Relaxed structures from a DFT study of N on O's site in amorphous In-Ga-Zn oxide (In:Ga:Zn = 2:1:3)

They can include metastable forms and reference structures, such as a clean host or a free molecule. Learned potentials proposed many of the starting structures, and made any amorphous part.

A periodic cell (Ga12In24NO89Zn36, charge +1), relaxed in r2SCAN:
162
Lattice="12.6289 0 0 0 12.6289 0 0 0 12.6289" pbc="T T T"
O 8.341 2.6 0.033
O 4.563 1.012 0.099
Zn 4.372 5.587 0.49
O 10.123 4.958 0.591
Zn 11.79 11.885 0.553
N 0.424 3.846 0.68
O 5.644 4.165 0.66
O 0.671 0.485 0.818
O 0.27 7.072 0.754
O 7.549 7.321 0.833
O 8.676 10.366 0.797
Zn 11.853 8.756 1.123
In 6.637 11.289 1.115
Zn 9.039 1.342 1.241
Zn 1.302 2.244 1.559
Zn 8.779 5.952 1.638
O 1.939 10.181 1.735
In 1.37 5.58 1.799
In 11.312 3.725 1.917
Zn 4.461 1.036 1.994
Zn 1.73 12.078 2.088
O 6.147 2.137 2.272
O 4.905 6.177 2.272
In 5.956 7.921 2.274
O 10.93 11.771 2.301
O 8.124 12.599 2.314
Ga 9.25 11.092 2.442
Ga 6.112 4.065 2.452
O 6.781 9.794 2.649
O 2.708 1.242 2.698
O 5.436 12.102 2.702
O 9.976 2.315 2.752
O 7.793 4.714 2.929
O 11.766 8.869 3.015
Ga 2.441 8.95 3.045
O 0.086 2.419 3.113
O 2.521 4.245 3.059
O 9.601 6.9 3.077
O 12.31 5.147 3.156
O 2.156 7.11 3.202
O 4.268 9.055 3.156
Zn 11.51 6.869 3.339
In 11.496 0.783 3.458
O 0.59 12.136 3.676
Ga 4.965 10.664 3.774
In 6.741 0.816 3.868
Zn 3.716 2.695 4.022
Zn 8.943 3.416 4.033
O 5.072 4.092 4.024
In 3.749 5.821 4.032
O 9.155 10.304 4.069
O 6.622 7.615 4.247
Zn 12.571 10.366 4.167
Ga 7.63 9.245 4.376
In 0.922 3.899 4.47
O 3.455 11.447 4.524
In 8.277 6.247 4.588
Zn 10.53 8.675 4.707
O 1.582 9.368 4.657
In 2.123 0.44 4.754
O 4.928 1.386 5.028
O 7.558 2.482 5.077
O 6.128 10.129 5.212
O 11.863 6.998 5.311
O 10.887 0.463 5.402
O 2.234 2.427 5.383
O 9.653 4.699 5.363
In 1.273 7.486 5.55
O 8.842 8.138 5.476
O 7.826 12.43 5.478
O 2.036 5.492 5.607
Zn 6.029 3.709 5.687
Zn 9.924 11.351 5.734
Zn 5.217 8.35 5.842
O 11.466 10.042 5.774
O 4.613 6.322 5.937
O 12.167 3.376 5.959
O 7.148 5.235 6.062
Zn 11.381 5.25 6.075
In 2.747 10.563 6.292
Ga 8.057 1.346 6.471
O 1.362 12.108 6.458
Ga 11.319 1.843 6.562
O 3.472 8.69 6.567
In 6.81 11.162 6.971
In 4.67 1.199 7.089
Zn 8.681 4.558 7.079
O 9.596 2.031 7.18
Zn 1.478 2.543 7.214
Zn 6.295 6.521 7.158
O 8.911 10.503 7.202
In 3.477 5.155 7.273
O 4.682 11.592 7.292
O 4.937 3.467 7.376
O 6.664 8.448 7.43
Zn 8.74 8.447 7.388
Zn 11.952 9.224 7.479
O 0.912 8.002 7.579
O 6.746 0.887 7.745
O 12.53 1.551 7.976
O 11.661 5.442 8.023
O 8.799 6.45 7.996
O 2.899 1.388 8.148
O 1.846 4.178 8.279
Zn 2.837 8.545 8.447
In 0.7 12.13 8.467
O 2.326 10.639 8.574
O 8.066 3.724 8.665
In 0.862 6.149 8.699
O 10.605 8.311 8.74
O 5.801 5.891 8.91
Ga 10.434 6.48 8.877
O 2.942 6.617 8.861
O 11.994 10.592 8.905
Zn 9.113 2.21 9.045
Ga 4.08 11.046 8.989
Zn 9.171 10.95 9.039
O 7.066 10.912 9.103
In 6.059 3.825 9.35
Zn 6.428 9.016 9.31
Zn 3.121 2.773 9.412
Zn 7.725 6.254 9.591
O 4.507 9.315 9.576
O 9.174 0.308 9.727
Zn 12.572 2.48 9.826
In 6.785 0.189 9.93
O 4.686 12.34 10.105
Zn 4.262 6.095 10.176
O 12.439 0.381 10.384
O 6.358 2.126 10.441
O 10.616 2.642 10.366
O 4.053 4.114 10.405
O 10.073 5.739 10.527
O 0.169 7.126 10.474
In 11.524 9.278 10.504
O 7.444 7.964 10.617
O 1.684 2.374 10.743
Ga 10.68 0.795 10.757
O 9.594 10.248 10.784
O 7.349 4.938 11.016
In 9.195 4.022 11.444
Zn 4.442 8.927 11.548
Zn 1.349 0.678 11.625
Zn 2.169 4.014 11.601
O 2.512 8.801 11.701
O 4.863 7.02 11.78
Zn 1.62 7.171 11.839
O 2.462 11.729 11.817
O 0.125 4.298 11.911
Zn 8.911 11.69 11.9
Ga 4.284 12.053 11.871
In 11.533 6.137 11.996
Zn 6.681 6.428 11.976
In 8.692 8.687 12.121
O 7.156 12.489 12.055
O 10.669 8.117 12.243
O 12.477 10.192 12.362
O 10.3 0.335 12.49
In 6.275 2.288 12.513
Ga 1.724 10.189 12.5
O 2.552 5.598 12.582
O 5.048 10.497 12.568

A periodic cell (Ga12In24NO89Zn36, charge +1), relaxed in HSE06:
162
Lattice="12.6289 0 0 0 12.6289 0 0 0 12.6289" pbc="T T T"
O 8.324 2.593 0.028
O 4.583 1.003 0.1
Zn 4.385 5.59 0.49
O 10.132 4.952 0.599
Zn 11.782 11.909 0.558
N 0.415 3.833 0.705
O 5.624 4.139 0.685
O 0.683 0.479 0.81
O 0.255 7.045 0.764
O 7.554 7.33 0.823
O 8.683 10.37 0.795
Zn 11.865 8.741 1.117
In 6.634 11.284 1.117
Zn 9.031 1.354 1.254
Zn 1.289 2.224 1.584
Zn 8.768 5.948 1.632
O 1.93 10.172 1.745
In 1.361 5.56 1.806
In 11.318 3.725 1.93
Zn 4.471 1.018 1.991
Zn 1.718 12.071 2.095
O 6.147 2.122 2.291
O 4.886 6.215 2.266
In 5.962 7.925 2.276
O 10.909 11.811 2.295
O 8.109 12.601 2.311
Ga 9.243 11.108 2.438
Ga 6.116 4.033 2.46
O 6.805 9.779 2.624
O 2.719 1.229 2.706
O 5.447 12.09 2.712
O 9.982 2.332 2.755
O 7.78 4.716 2.931
Ga 2.452 8.94 3.048
O 11.758 8.864 3.012
O 0.075 2.401 3.133
O 2.507 4.245 3.075
O 9.592 6.884 3.072
O 12.31 5.131 3.167
O 2.158 7.105 3.193
O 4.274 9.074 3.152
Zn 11.497 6.854 3.327
In 11.486 0.781 3.477
O 0.576 12.126 3.679
Ga 4.947 10.678 3.787
In 6.735 0.816 3.879
Zn 3.713 2.688 4.035
Zn 8.936 3.43 4.041
O 5.061 4.095 4.014
In 3.741 5.817 4.011
O 9.158 10.326 4.065
O 6.619 7.635 4.244
Zn 12.586 10.343 4.183
Ga 7.633 9.266 4.352
In 0.915 3.885 4.474
O 3.444 11.46 4.535
In 8.267 6.262 4.575
In 2.102 0.433 4.746
Zn 10.54 8.672 4.71
O 1.597 9.341 4.663
O 4.934 1.388 5.034
O 7.555 2.488 5.081
O 6.142 10.153 5.193
O 11.851 6.996 5.295
O 10.89 0.455 5.41
O 2.218 2.408 5.373
O 9.635 4.721 5.366
O 8.836 8.149 5.441
In 1.243 7.467 5.529
O 7.8 12.449 5.491
O 2.011 5.488 5.598
Zn 6.035 3.736 5.677
Zn 9.941 11.328 5.747
Zn 5.236 8.36 5.806
O 11.478 10.022 5.793
O 12.146 3.368 5.942
O 4.577 6.32 5.916
O 7.14 5.276 6.05
Zn 11.37 5.247 6.078
In 2.756 10.577 6.299
Ga 8.045 1.362 6.478
O 1.368 12.106 6.453
Ga 11.317 1.838 6.563
O 3.527 8.742 6.569
In 6.802 11.18 6.958
In 4.684 1.213 7.083
Zn 8.665 4.621 7.083
O 9.599 2.001 7.186
Zn 1.498 2.517 7.215
In 3.454 5.134 7.234
Zn 6.23 6.508 7.163
O 8.893 10.487 7.204
Zn 8.679 8.435 7.343
O 4.695 11.611 7.293
O 4.936 3.495 7.364
O 6.639 8.433 7.423
Zn 11.982 9.21 7.51
O 0.947 7.981 7.556
O 6.738 0.914 7.752
O 12.54 1.54 7.965
O 11.679 5.461 8.013
O 8.846 6.496 8.012
O 2.934 1.401 8.141
O 1.851 4.168 8.261
Zn 2.881 8.521 8.412
In 0.699 12.126 8.449
O 8.051 3.735 8.641
O 2.333 10.667 8.563
In 0.888 6.132 8.685
O 2.971 6.589 8.814
O 10.702 8.306 8.817
O 5.847 5.895 8.933
Ga 10.477 6.493 8.903
O 12.019 10.604 8.915
Zn 9.114 2.234 9.038
Zn 9.131 10.974 9.038
Ga 4.084 11.053 8.98
O 7.046 10.931 9.08
In 6.066 3.83 9.346
Zn 6.421 9.022 9.301
Zn 3.118 2.784 9.417
Zn 7.757 6.253 9.593
O 4.502 9.325 9.579
O 9.158 0.317 9.731
Zn 12.564 2.46 9.82
In 6.768 0.197 9.932
O 4.686 12.33 10.113
Zn 4.272 6.076 10.153
O 12.423 0.393 10.376
O 6.361 2.133 10.438
O 10.6 2.646 10.369
O 4.082 4.107 10.394
O 10.093 5.716 10.531
O 0.237 6.991 10.486
In 11.493 9.348 10.524
O 7.462 7.985 10.619
O 1.679 2.376 10.742
Ga 10.662 0.804 10.754
O 9.571 10.263 10.781
O 7.374 4.95 11.032
In 9.198 4.029 11.475
Zn 4.422 8.925 11.549
Zn 1.345 0.662 11.611
Zn 2.144 3.999 11.626
O 2.501 8.789 11.74
O 4.853 7.011 11.765
O 2.472 11.724 11.832
Zn 6.686 6.477 11.94
Zn 1.634 7.144 11.86
Zn 8.895 11.701 11.906
Ga 4.295 12.045 11.875
O 0.116 4.272 11.965
In 11.548 6.122 11.985
O 7.133 12.466 12.046
In 8.705 8.691 12.129
O 10.683 8.123 12.214
O 12.477 10.204 12.365
O 10.29 0.339 12.479
In 6.264 2.301 12.499
Ga 1.724 10.191 12.512
O 2.555 5.566 12.61
O 5.05 10.492 12.576

A periodic cell (Ga12In24NO89Zn36, net moment 1 μB), relaxed in r2SCAN:
162
Lattice="12.6289 0 0 0 12.6289 0 0 0 12.6289" pbc="T T T"
O 4.614 0.997 0.084
O 8.337 2.645 0.067
Zn 4.33 5.506 0.413
O 10.256 4.903 0.491
Zn 11.795 11.873 0.533
O 5.63 4.127 0.639
O 0.234 6.956 0.698
N 0.636 3.618 0.789
O 7.595 7.27 0.809
O 8.688 10.355 0.767
O 0.681 0.45 0.867
Zn 11.835 8.688 1.079
In 6.653 11.279 1.098
Zn 9.056 1.322 1.191
Zn 8.882 5.913 1.567
Zn 1.402 2.136 1.745
O 1.957 10.141 1.741
In 11.412 3.65 1.841
In 1.456 5.588 1.785
Zn 4.505 1.027 1.977
Zn 1.731 12.014 2.108
O 4.865 6.163 2.199
In 5.96 7.885 2.213
O 6.167 2.116 2.27
O 10.938 11.738 2.294
O 8.143 12.587 2.291
Ga 6.147 4.036 2.414
Ga 9.253 11.067 2.416
O 6.768 9.77 2.616
O 10.04 2.288 2.685
O 5.445 12.074 2.711
O 2.778 1.155 2.757
O 7.848 4.675 2.848
O 9.701 6.822 3.032
O 11.803 8.819 2.971
O 2.557 4.211 3.061
O 12.395 5.085 3.062
Ga 2.454 8.914 3.053
O 0.111 2.348 3.239
O 2.185 7.082 3.159
O 4.277 9.019 3.167
Zn 11.609 6.816 3.302
In 11.499 0.729 3.477
O 0.601 12.079 3.701
Ga 4.963 10.63 3.776
In 6.763 0.79 3.85
Zn 8.996 3.383 3.966
O 5.114 4.095 3.994
In 3.804 5.83 4.026
O 9.145 10.255 4.031
Zn 3.772 2.68 4.071
O 6.709 7.536 4.121
Zn 12.588 10.294 4.133
Ga 7.618 9.183 4.343
In 0.966 3.888 4.498
In 8.326 6.2 4.516
Zn 10.523 8.628 4.614
O 3.467 11.423 4.57
O 1.598 9.32 4.67
In 2.116 0.417 4.773
O 7.628 2.444 5.03
O 4.992 1.397 5.061
O 6.115 10.053 5.213
O 9.692 4.66 5.313
O 11.94 6.935 5.256
O 10.902 0.444 5.432
O 2.28 2.397 5.409
O 8.86 8.093 5.442
O 7.83 12.389 5.441
Zn 6.072 3.644 5.648
O 2.116 5.487 5.58
In 1.319 7.466 5.654
O 11.461 9.976 5.717
Zn 9.95 11.31 5.703
O 4.643 6.384 5.936
O 12.189 3.371 5.966
O 7.175 5.19 5.978
Zn 5.151 8.39 6.002
Zn 11.403 5.232 6.058
In 2.714 10.567 6.333
Ga 8.093 1.302 6.435
O 1.366 12.147 6.52
Ga 11.345 1.843 6.589
O 3.367 8.668 6.646
Zn 8.699 4.515 7.02
In 6.819 11.14 6.959
In 4.681 1.209 7.128
Zn 6.398 6.497 7.103
O 9.605 2.007 7.181
O 8.919 10.513 7.163
Zn 1.547 2.476 7.262
O 4.981 3.461 7.316
In 3.522 5.184 7.303
Zn 8.766 8.461 7.35
O 4.673 11.565 7.303
O 6.67 8.461 7.409
Zn 11.922 9.178 7.444
O 6.776 0.844 7.713
O 0.849 7.938 7.652
O 8.727 6.422 7.923
O 11.625 5.452 7.987
O 12.513 1.626 8.059
O 2.955 1.404 8.25
O 1.905 4.153 8.234
Zn 2.713 8.527 8.537
In 0.65 12.149 8.529
O 8.102 3.721 8.632
O 10.503 8.321 8.643
O 2.286 10.637 8.625
O 5.805 5.901 8.837
Ga 10.369 6.487 8.785
O 11.871 10.614 8.804
In 0.808 6.043 8.899
O 2.892 6.599 8.933
Zn 9.061 2.155 9.047
Ga 4.06 11.029 9
Zn 9.298 10.95 8.987
O 7.112 10.877 9.082
In 6.091 3.799 9.281
Zn 6.425 9.007 9.296
Zn 3.045 2.832 9.547
Zn 7.721 6.246 9.581
O 4.501 9.303 9.574
O 9.249 0.277 9.716
Zn 12.495 2.999 9.713
In 6.816 0.124 9.924
O 4.711 12.311 10.108
Zn 4.284 6.036 10.164
O 4.244 4.069 10.325
O 6.534 2.093 10.383
O 10.593 2.651 10.366
O 12.457 0.159 10.45
O 9.94 5.822 10.464
O 0.133 7.492 10.467
In 11.551 9.296 10.464
O 0.169 4.793 10.592
O 7.416 7.953 10.609
Ga 10.778 0.813 10.713
O 1.545 2.406 10.775
O 9.617 10.221 10.758
O 7.327 4.909 10.993
In 9.181 4.016 11.399
Zn 4.474 8.901 11.543
Zn 1.3 0.711 11.642
Zn 1.614 4.061 11.74
O 2.553 8.825 11.732
In 11.543 6.158 11.805
O 4.869 6.99 11.772
Zn 1.599 7.231 11.823
O 2.46 11.761 11.85
Zn 8.971 11.687 11.862
Ga 4.284 12.04 11.869
Zn 6.682 6.397 11.971
O 7.204 12.466 12.044
In 8.692 8.671 12.085
O 10.641 8.082 12.253
In 6.293 2.294 12.44
O 12.483 10.171 12.378
O 10.333 0.359 12.459
O 2.504 5.608 12.509
Ga 1.725 10.205 12.503
O 5.062 10.487 12.559

A periodic cell (Ga12In24NO89Zn36, net moment 1 μB), relaxed in HSE06:
162
Lattice="12.6289 0 0 0 12.6289 0 0 0 12.6289" pbc="T T T"
O 4.646 0.982 0.087
O 8.305 2.635 0.056
Zn 4.321 5.526 0.433
O 10.249 4.897 0.488
Zn 11.803 11.895 0.535
N 0.573 3.534 0.745
O 5.582 4.106 0.678
O 0.205 6.933 0.697
O 7.58 7.275 0.806
O 8.716 10.349 0.765
O 0.703 0.456 0.859
Zn 11.833 8.687 1.069
In 6.667 11.258 1.101
Zn 9.041 1.324 1.187
Zn 8.85 5.901 1.559
Zn 1.404 2.132 1.784
In 11.404 3.649 1.845
In 1.452 5.644 1.82
O 1.961 10.152 1.765
Zn 4.526 0.998 1.975
Zn 1.724 12.025 2.119
O 4.827 6.219 2.214
In 5.968 7.89 2.249
O 6.172 2.096 2.299
O 10.928 11.776 2.285
O 8.139 12.579 2.285
Ga 6.14 3.992 2.43
Ga 9.259 11.072 2.412
O 6.832 9.736 2.589
O 10.032 2.309 2.68
O 5.473 12.056 2.724
O 2.804 1.165 2.781
O 7.812 4.683 2.857
O 2.511 4.239 3.042
O 12.393 5.084 3.03
O 9.654 6.81 3.026
O 11.786 8.814 2.966
Ga 2.478 8.941 3.078
O 2.187 7.114 3.189
O 4.295 9.067 3.186
O 0.094 2.337 3.258
Zn 11.555 6.798 3.281
In 11.48 0.736 3.485
O 0.585 12.081 3.702
Ga 4.942 10.673 3.82
In 6.779 0.785 3.862
Zn 8.982 3.406 3.97
O 5.076 4.08 3.981
In 3.782 5.809 4.022
O 9.162 10.283 4.034
Zn 3.777 2.633 4.092
Zn 12.595 10.281 4.139
O 6.663 7.579 4.184
Ga 7.63 9.22 4.332
In 0.953 3.877 4.49
In 8.297 6.225 4.521
Zn 10.538 8.632 4.631
O 3.449 11.456 4.596
O 1.607 9.319 4.69
In 2.069 0.411 4.785
O 7.629 2.454 5.036
O 5.024 1.393 5.082
O 11.915 6.938 5.226
O 6.144 10.11 5.197
O 9.665 4.692 5.308
O 10.912 0.449 5.433
O 2.261 2.384 5.396
O 8.857 8.11 5.415
O 7.834 12.414 5.451
Zn 6.063 3.656 5.637
O 2.079 5.48 5.56
In 1.28 7.449 5.606
O 11.476 9.974 5.731
Zn 9.966 11.306 5.717
O 12.159 3.381 5.932
O 4.602 6.35 5.931
Zn 5.203 8.375 5.916
O 7.154 5.212 5.966
Zn 11.383 5.236 6.053
Ga 8.094 1.322 6.441
In 2.73 10.579 6.354
O 1.367 12.14 6.532
Ga 11.352 1.85 6.583
O 3.457 8.72 6.627
Zn 8.672 4.548 7.018
In 6.829 11.167 6.957
In 4.713 1.208 7.134
Zn 6.346 6.481 7.116
O 9.616 2 7.178
O 8.911 10.514 7.166
Zn 1.578 2.444 7.272
O 4.977 3.476 7.31
In 3.483 5.154 7.269
Zn 8.753 8.45 7.33
O 4.703 11.581 7.313
O 6.672 8.438 7.394
Zn 11.953 9.168 7.459
O 0.894 7.923 7.609
O 6.791 0.855 7.723
O 8.749 6.423 7.924
O 12.527 1.621 8.037
O 11.647 5.49 7.97
O 3.001 1.409 8.24
O 1.901 4.142 8.219
Zn 2.781 8.496 8.476
In 0.655 12.133 8.53
O 8.085 3.708 8.613
O 10.518 8.323 8.641
O 2.313 10.651 8.61
Ga 10.385 6.496 8.783
O 11.936 10.583 8.83
O 5.852 5.896 8.869
In 0.82 6.051 8.887
O 2.906 6.57 8.902
Zn 9.074 2.16 9.038
Zn 9.248 10.944 9.001
Ga 4.081 11.023 8.995
O 7.103 10.884 9.073
In 6.097 3.792 9.269
Zn 6.426 8.994 9.275
Zn 3.051 2.833 9.553
Zn 7.753 6.229 9.59
O 4.507 9.298 9.583
O 9.249 0.275 9.717
Zn 12.507 2.995 9.712
In 6.812 0.118 9.942
Zn 4.299 6.013 10.14
O 4.723 12.288 10.123
O 4.273 4.054 10.317
O 12.46 0.179 10.428
O 6.519 2.084 10.379
O 10.586 2.652 10.368
O 9.95 5.803 10.449
O 0.136 7.494 10.463
In 11.551 9.289 10.465
O 0.166 4.814 10.56
O 7.432 7.958 10.613
Ga 10.776 0.813 10.703
O 1.552 2.408 10.758
O 9.626 10.206 10.756
O 7.347 4.905 11.022
In 9.183 4.01 11.418
Zn 4.457 8.892 11.549
Zn 1.311 0.708 11.627
Zn 1.557 4.066 11.756
In 11.535 6.154 11.787
O 4.851 6.97 11.76
Zn 1.583 7.224 11.835
O 2.548 8.81 11.798
Zn 6.679 6.432 11.943
Zn 8.986 11.675 11.864
O 2.475 11.755 11.866
Ga 4.299 12.024 11.879
O 7.209 12.412 12.032
In 8.698 8.67 12.092
O 10.638 8.073 12.238
O 10.336 0.363 12.445
In 6.263 2.334 12.413
O 12.488 10.174 12.39
Ga 1.728 10.211 12.525
O 2.472 5.597 12.568
O 5.069 10.477 12.577

A periodic cell (Ga12In24NO89Zn36, charge -1), relaxed in r2SCAN:
162
Lattice="12.6289 0 0 0 12.6289 0 0 0 12.6289" pbc="T T T"
O 4.644 1.001 0.069
O 8.379 2.674 0.09
O 10.226 4.95 0.466
Zn 4.226 5.516 0.466
Zn 11.812 11.851 0.509
O 5.761 4.267 0.6
O 0.204 6.905 0.732
O 8.674 10.343 0.728
O 7.575 7.222 0.788
O 0.673 0.437 0.898
N 0.64 3.608 0.903
Zn 11.83 8.658 1.071
In 6.646 11.272 1.079
Zn 9.121 1.321 1.175
Zn 8.924 5.977 1.582
O 1.974 10.106 1.719
Zn 1.377 2.142 1.843
In 11.403 3.718 1.754
In 1.404 5.45 1.823
Zn 4.518 1.026 1.963
Zn 1.77 11.986 2.105
O 6.186 2.143 2.193
O 4.823 6.217 2.188
In 5.932 7.922 2.189
O 10.902 11.718 2.24
O 8.163 12.603 2.264
Ga 6.221 4.048 2.404
Ga 9.226 11.037 2.386
O 6.823 9.753 2.564
O 2.812 1.129 2.744
O 10.166 2.295 2.682
O 5.47 12.08 2.715
O 7.924 4.673 2.838
O 11.807 8.772 2.96
Ga 2.447 8.863 3.022
O 9.727 6.856 3.071
O 2.178 7.035 3.123
O 2.608 4.195 3.198
O 12.331 4.988 3.213
O 4.266 9.081 3.173
Zn 11.657 6.78 3.338
In 11.513 0.665 3.443
O 0.406 2.042 3.617
O 0.572 11.941 3.645
In 6.819 0.813 3.805
Ga 4.863 10.714 3.82
Zn 9.107 3.406 3.972
O 5.182 4.129 3.951
In 3.813 5.832 4.04
O 9.133 10.248 4.014
Zn 3.806 2.689 4.074
O 6.694 7.54 4.084
Zn 12.582 10.204 4.125
Ga 7.582 9.196 4.32
In 8.305 6.21 4.509
In 1.009 3.868 4.606
Zn 10.483 8.594 4.589
O 3.408 11.57 4.583
In 1.873 0.548 4.721
O 1.626 9.294 4.654
O 5.131 1.506 5.041
O 7.724 2.447 4.976
O 6.08 10.088 5.183
O 9.694 4.702 5.334
O 11.948 6.978 5.295
O 10.914 0.422 5.409
O 8.813 8.103 5.446
O 7.84 12.393 5.413
O 2.425 2.414 5.537
Zn 6.102 3.598 5.609
O 2.11 5.518 5.649
In 1.333 7.488 5.704
O 11.438 9.939 5.705
Zn 9.953 11.298 5.685
O 4.62 6.437 5.938
O 12.177 3.39 6.024
O 7.153 5.191 5.959
Zn 5.11 8.437 6.018
Zn 11.417 5.258 6.06
In 2.671 10.654 6.308
Ga 8.109 1.305 6.409
O 1.288 12.201 6.507
Ga 11.366 1.822 6.568
O 3.337 8.755 6.664
In 6.811 11.179 6.933
Zn 8.684 4.558 7.017
In 4.658 1.241 7.07
Zn 6.388 6.512 7.084
O 8.907 10.52 7.146
O 9.633 1.943 7.177
Zn 1.598 2.448 7.343
O 4.998 3.477 7.294
In 3.544 5.191 7.333
O 4.656 11.597 7.283
O 6.63 8.488 7.387
Zn 8.732 8.476 7.352
Zn 11.892 9.16 7.438
O 6.774 0.863 7.676
O 0.848 7.964 7.696
O 11.606 5.491 7.991
O 8.654 6.443 7.959
O 12.516 1.614 8.065
O 3.011 1.394 8.299
O 1.922 4.157 8.271
In 0.606 12.149 8.535
O 8.11 3.681 8.574
O 10.478 8.32 8.638
Zn 2.717 8.549 8.552
O 2.253 10.697 8.615
O 5.763 5.898 8.805
Ga 10.318 6.489 8.783
O 11.815 10.618 8.787
In 0.806 6.05 8.916
Zn 9.069 2.132 9.024
O 2.896 6.611 8.955
O 7.103 10.916 9.046
Zn 9.335 10.952 8.962
Ga 4.028 11.082 8.981
In 6.119 3.794 9.241
Zn 6.383 9.077 9.26
Zn 3.07 2.828 9.612
Zn 7.612 6.356 9.64
O 4.458 9.348 9.571
O 9.255 0.267 9.713
Zn 12.497 3.004 9.671
In 6.816 0.139 9.908
O 4.716 12.325 10.111
Zn 4.279 6.006 10.193
O 10.592 2.645 10.347
O 4.315 4.041 10.333
O 6.603 2.107 10.386
O 12.442 0.115 10.477
O 9.922 5.844 10.468
O 0.138 7.508 10.496
In 11.534 9.293 10.465
O 0.117 4.794 10.556
O 7.373 8.055 10.555
Ga 10.779 0.81 10.709
O 1.523 2.363 10.716
O 9.609 10.216 10.739
O 7.349 4.885 10.923
In 9.199 4.017 11.359
Zn 4.509 8.844 11.531
Zn 1.279 0.721 11.673
O 2.578 8.777 11.746
Zn 1.405 3.959 11.814
In 11.536 6.179 11.788
O 4.916 6.933 11.795
Zn 8.969 11.675 11.841
Zn 1.599 7.192 11.878
O 2.46 11.757 11.867
Ga 4.283 12.036 11.864
O 7.208 12.475 12.037
In 8.64 8.638 12.055
Zn 6.615 6.036 12.218
O 10.605 8.086 12.258
O 10.334 0.35 12.449
In 6.337 2.294 12.442
O 12.497 10.141 12.365
O 2.452 5.533 12.486
Ga 1.744 10.175 12.487
O 5.062 10.474 12.541

A periodic cell (Ga12In24NO89Zn36, charge -1), relaxed in HSE06:
162
Lattice="12.6289 0 0 0 12.6289 0 0 0 12.6289" pbc="T T T"
O 4.668 0.996 0.069
O 8.365 2.657 0.078
O 10.227 4.943 0.469
Zn 4.23 5.546 0.476
Zn 11.809 11.862 0.519
O 5.752 4.269 0.607
O 0.182 6.886 0.733
O 8.681 10.339 0.738
O 7.573 7.229 0.788
O 0.687 0.428 0.888
N 0.631 3.606 0.915
Zn 11.832 8.652 1.064
In 6.647 11.265 1.083
Zn 9.123 1.322 1.18
Zn 8.91 5.971 1.585
O 1.977 10.102 1.729
Zn 1.367 2.127 1.844
In 11.405 3.722 1.755
In 1.393 5.437 1.822
Zn 4.524 1.009 1.958
Zn 1.761 11.982 2.115
O 6.174 2.149 2.209
O 4.839 6.229 2.202
In 5.951 7.92 2.216
O 10.879 11.763 2.238
O 8.146 12.607 2.263
Ga 6.207 4.05 2.409
Ga 9.218 11.054 2.392
O 6.84 9.747 2.559
O 10.172 2.313 2.68
O 5.479 12.072 2.723
O 2.821 1.131 2.751
O 7.901 4.683 2.844
O 11.795 8.773 2.958
Ga 2.464 8.854 3.021
O 9.712 6.846 3.071
O 2.196 7.027 3.089
O 2.589 4.201 3.203
O 12.327 4.983 3.209
O 4.278 9.089 3.17
Zn 11.638 6.772 3.329
In 11.507 0.669 3.459
O 0.399 2.026 3.612
O 0.563 11.939 3.651
In 6.806 0.823 3.81
Ga 4.862 10.719 3.829
O 5.158 4.129 3.946
Zn 9.089 3.422 3.972
In 3.795 5.826 4.027
O 9.137 10.269 4.018
Zn 3.792 2.682 4.079
O 6.696 7.564 4.11
Zn 12.603 10.186 4.136
Ga 7.591 9.218 4.324
In 8.303 6.229 4.514
In 0.993 3.852 4.593
Zn 10.496 8.598 4.595
O 3.402 11.564 4.585
In 1.869 0.535 4.717
O 1.639 9.259 4.652
O 7.711 2.456 4.979
O 5.125 1.505 5.05
O 6.092 10.108 5.182
O 9.676 4.719 5.332
O 11.931 6.977 5.281
O 10.921 0.417 5.413
O 8.82 8.118 5.435
O 7.812 12.417 5.417
O 2.395 2.403 5.519
Zn 6.093 3.622 5.602
O 2.077 5.518 5.634
In 1.3 7.473 5.691
O 11.454 9.932 5.717
Zn 9.973 11.285 5.704
O 7.141 5.217 5.943
O 4.583 6.426 5.93
O 12.152 3.386 5.991
Zn 5.131 8.438 5.997
Zn 11.403 5.253 6.061
In 2.696 10.671 6.323
Ga 8.097 1.322 6.411
O 1.305 12.2 6.507
Ga 11.368 1.821 6.567
O 3.38 8.797 6.665
In 6.811 11.204 6.928
Zn 8.659 4.587 7.015
In 4.685 1.252 7.074
Zn 6.342 6.494 7.092
O 9.636 1.924 7.17
O 8.893 10.527 7.151
Zn 1.618 2.421 7.342
O 4.985 3.504 7.286
In 3.501 5.17 7.298
Zn 8.726 8.463 7.341
O 4.677 11.612 7.287
O 6.634 8.463 7.386
Zn 11.911 9.152 7.456
O 6.774 0.874 7.684
O 0.874 7.947 7.679
O 12.527 1.607 8.047
O 11.631 5.515 7.985
O 8.685 6.434 7.964
O 3.051 1.406 8.289
O 1.912 4.146 8.259
O 8.072 3.649 8.534
Zn 2.748 8.531 8.52
In 0.612 12.136 8.528
O 10.484 8.321 8.644
O 2.276 10.721 8.605
O 5.809 5.899 8.835
Ga 10.34 6.493 8.788
O 11.886 10.586 8.815
In 0.816 6.048 8.921
O 2.905 6.586 8.925
Zn 9.077 2.137 9.011
O 7.089 10.93 9.039
Zn 9.254 10.949 8.985
Ga 4.046 11.078 8.976
In 6.12 3.796 9.243
Zn 6.389 9.066 9.254
Zn 3.07 2.836 9.609
Zn 7.642 6.35 9.643
O 4.466 9.347 9.574
O 9.245 0.269 9.717
Zn 12.508 2.995 9.682
In 6.803 0.144 9.926
O 4.721 12.309 10.12
Zn 4.295 6.001 10.17
O 10.582 2.643 10.346
O 4.327 4.04 10.322
O 12.441 0.144 10.447
O 6.577 2.106 10.395
O 9.946 5.818 10.461
O 0.134 7.503 10.495
In 11.532 9.288 10.467
O 0.126 4.799 10.556
O 7.396 8.057 10.562
Ga 10.77 0.808 10.7
O 1.534 2.368 10.724
O 9.615 10.21 10.742
O 7.378 4.881 10.937
In 9.209 4.013 11.382
Zn 4.491 8.85 11.535
Zn 1.282 0.707 11.656
Zn 1.397 3.962 11.827
In 11.535 6.178 11.782
O 4.91 6.933 11.783
O 2.567 8.774 11.772
Zn 1.588 7.191 11.895
Zn 8.973 11.668 11.851
O 2.472 11.752 11.877
Ga 4.294 12.031 11.87
O 7.204 12.432 12.027
In 8.646 8.643 12.064
Zn 6.615 6.061 12.196
O 10.602 8.082 12.246
O 10.335 0.349 12.436
In 6.322 2.326 12.438
O 12.498 10.145 12.372
O 2.448 5.536 12.512
Ga 1.743 10.18 12.498
O 5.064 10.475 12.556
